Relaxed point defects in Ca4Al6O13 (I-43m)

Each is one defect in a periodic cell, named by the atoms that it adds and removes. Nearby atoms may have rearranged, and its site needn't be the most stable one. Unless it was free, the lattice is the bulk crystal's, which may come from another functional.

One O vacancy (Al24Ca16O51), loosely relaxed in r2SCAN:
91
Lattice="-8.7949 -8.7949 0 -8.7949 0 -8.7949 0 -8.7949 -8.7949" pbc="T T T"
Ca -16.176 -16.176 -16.174
Ca -10.212 -10.214 -16.171
Ca -11.829 -14.554 -14.556
Ca -14.549 -11.833 -14.549
O -10.04 -10.039 -13.954
O -7.553 -7.554 -13.956
O -13.19 -13.201 -13.193
Al -8.793 -10.998 -13.187
Al -10.998 -8.792 -13.187
Al -6.595 -8.8 -13.187
Al -8.799 -6.595 -13.187
O -7.565 -10.028 -12.406
O -10.028 -7.563 -12.406
O -9.58 -11.958 -11.957
O -11.962 -9.579 -11.962
O -5.636 -8.013 -11.958
O -8.013 -5.635 -11.957
Ca -14.553 -14.553 -11.831
Ca -11.837 -11.833 -11.835
Al -8.794 -13.188 -10.997
Al -13.189 -8.794 -10.998
Al -4.405 -8.798 -10.999
Al -8.798 -4.405 -10.996
Ca -10.21 -16.175 -10.213
Ca -16.174 -10.208 -10.211
Ca -7.442 -10.149 -10.148
Ca -10.15 -7.442 -10.147
O -10.04 -13.956 -10.038
O -7.566 -12.407 -10.027
O -13.956 -10.045 -10.043
O -5.183 -10.025 -10.024
O -12.408 -7.567 -10.025
O -3.637 -7.547 -10.045
O -10.023 -5.184 -10.022
O -7.549 -3.634 -10.043
O -11.962 -11.963 -9.579
O -5.632 -5.63 -9.577
Al -10.998 -13.187 -8.791
Al -6.595 -13.187 -8.799
Al -13.188 -10.998 -8.793
Al -4.406 -10.999 -8.797
O -8.793 -8.793 -8.794
Al -13.188 -6.595 -8.797
Al -4.405 -6.594 -8.794
Al -10.997 -4.404 -8.797
Al -6.596 -4.403 -8.793
O -5.637 -11.958 -8.011
O -11.958 -5.634 -8.014
O -3.173 -5.625 -8.014
O -5.625 -3.173 -8.015
O -7.553 -13.957 -7.553
O -10.028 -12.406 -7.563
O -12.408 -10.027 -7.565
O -5.184 -7.568 -7.567
O -7.57 -5.185 -7.569
O -3.638 -10.046 -7.546
O -13.956 -7.548 -7.546
O -10.045 -3.633 -7.547
Ca -10.148 -10.147 -7.441
Ca -7.442 -7.441 -7.439
Al -8.799 -13.187 -6.594
Al -13.187 -8.799 -6.594
Al -4.405 -8.794 -6.593
Al -8.795 -4.402 -6.595
Ca -3.041 -5.755 -5.754
Ca -5.756 -3.04 -5.757
O -8.012 -11.957 -5.634
O -5.632 -9.578 -5.628
O -11.958 -8.013 -5.633
O -3.172 -8.015 -5.625
O -9.576 -5.634 -5.633
O -0.782 -5.621 -5.621
O -8.013 -3.176 -5.621
O -5.622 -0.782 -5.621
O -10.023 -10.024 -5.184
O -7.569 -7.569 -5.184
Al -8.797 -10.997 -4.403
Al -10.997 -8.798 -4.404
Al -6.596 -8.794 -4.401
Al -8.795 -6.596 -4.402
O -4.398 -4.394 -4.394
O -7.549 -10.044 -3.632
O -10.046 -7.547 -3.634
O -5.624 -8.013 -3.172
O -8.014 -5.622 -3.174
O -0.781 -3.176 -3.175
O -3.177 -0.783 -3.177
Ca -5.756 -5.756 -3.039
Ca -3.038 -3.039 -3.038
O -5.623 -5.623 -0.781
O -3.177 -3.177 -0.782

One O vacancy (Al24Ca16O51, charge +1, atomic moments summing to 0.1 μB), loosely relaxed in r2SCAN:
91
Lattice="-8.7949 -8.7949 0 -8.7949 0 -8.7949 0 -8.7949 -8.7949" pbc="T T T"
Ca -16.115 -16.113 -16.113
Ca -10.273 -10.271 -16.111
Ca -11.833 -14.552 -14.552
Ca -14.546 -11.837 -14.544
O -10.03 -10.03 -13.946
O -7.563 -7.563 -13.948
O -13.189 -13.202 -13.195
Al -8.787 -11 -13.182
Al -11 -8.786 -13.182
Al -6.593 -8.805 -13.182
Al -8.806 -6.593 -13.182
O -7.559 -10.033 -12.404
O -10.034 -7.559 -12.403
O -9.581 -11.968 -11.967
O -11.97 -9.58 -11.97
O -5.627 -8.011 -11.966
O -8.013 -5.627 -11.966
Ca -14.549 -14.547 -11.834
Ca -11.842 -11.837 -11.838
Al -8.787 -13.183 -10.999
Al -13.184 -8.787 -11
Al -4.41 -8.804 -11
Al -8.804 -4.41 -10.999
Ca -10.273 -16.112 -10.271
Ca -16.112 -10.273 -10.272
Ca -7.443 -10.149 -10.147
Ca -10.147 -7.443 -10.145
O -10.03 -13.948 -10.029
O -7.559 -12.405 -10.032
O -13.947 -10.033 -10.032
O -5.186 -10.031 -10.031
O -12.405 -7.56 -10.031
O -3.644 -7.557 -10.034
O -10.028 -5.187 -10.027
O -7.558 -3.643 -10.034
O -11.97 -11.971 -9.579
O -5.623 -5.622 -9.578
Al -11 -13.183 -8.785
Al -6.593 -13.182 -8.804
Al -13.183 -11 -8.786
Al -4.41 -11.001 -8.804
O -8.792 -8.794 -8.796
Al -13.183 -6.593 -8.804
Al -4.409 -6.592 -8.786
Al -10.999 -4.409 -8.803
Al -6.593 -4.408 -8.787
O -5.627 -11.966 -8.01
O -11.967 -5.625 -8.012
O -3.151 -5.646 -8.019
O -5.647 -3.151 -8.02
O -7.563 -13.948 -7.561
O -10.034 -12.403 -7.557
O -12.405 -10.033 -7.559
O -3.645 -10.036 -7.556
O -13.949 -7.558 -7.557
O -5.188 -7.562 -7.561
O -7.565 -5.188 -7.564
O -10.036 -3.641 -7.556
Ca -10.146 -10.145 -7.443
Ca -7.445 -7.443 -7.441
Al -8.806 -13.182 -6.592
Al -13.182 -8.805 -6.592
Al -4.409 -8.787 -6.591
Al -8.788 -4.409 -6.593
Ca -3.045 -5.753 -5.751
Ca -5.754 -3.043 -5.754
O -8.012 -11.967 -5.625
O -5.623 -9.579 -5.621
O -11.967 -8.013 -5.624
O -3.151 -8.02 -5.646
O -9.578 -5.624 -5.624
O -0.776 -5.644 -5.643
O -8.021 -3.153 -5.644
O -5.643 -0.776 -5.642
O -10.028 -10.028 -5.186
O -7.564 -7.564 -5.187
Al -8.804 -10.999 -4.409
Al -10.999 -8.804 -4.409
Al -6.593 -8.788 -4.407
Al -8.788 -6.593 -4.408
O -4.398 -4.393 -4.393
O -7.558 -10.034 -3.642
O -10.036 -7.556 -3.641
O -8.022 -5.646 -3.151
O -0.775 -3.154 -3.153
O -3.155 -0.776 -3.155
O -5.647 -8.02 -3.15
Ca -5.753 -5.754 -3.042
Ca -3.04 -3.041 -3.04
O -5.644 -5.643 -0.775
O -3.155 -3.156 -0.776
